Relaxed structures from a DFT study of gaseous BaO; name: barium monoxide

They can include metastable forms and fragments. An ion may have rearranged or come apart. Learned potentials proposed many of the starting structures.

The neutral form of BaO (1 Ba and 1 O atoms, singlet), relaxed in ωB97X-D3(BJ):
2
pbc="F F F"
Ba 0.792 -0.256 -0.478
O -0.792 0.256 0.478

The cation of BaO (1 Ba and 1 O atoms, charge +1, doublet), relaxed in ωB97X-D3(BJ):
2
pbc="F F F"
Ba 0.853 -0.278 -0.506
O -0.853 0.278 0.506

The anion of BaO (1 Ba and 1 O atoms, charge -1, doublet), relaxed in ωB97X-D3(BJ):
2
pbc="F F F"
Ba 0.801 -0.24 -0.514
O -0.801 0.24 0.514
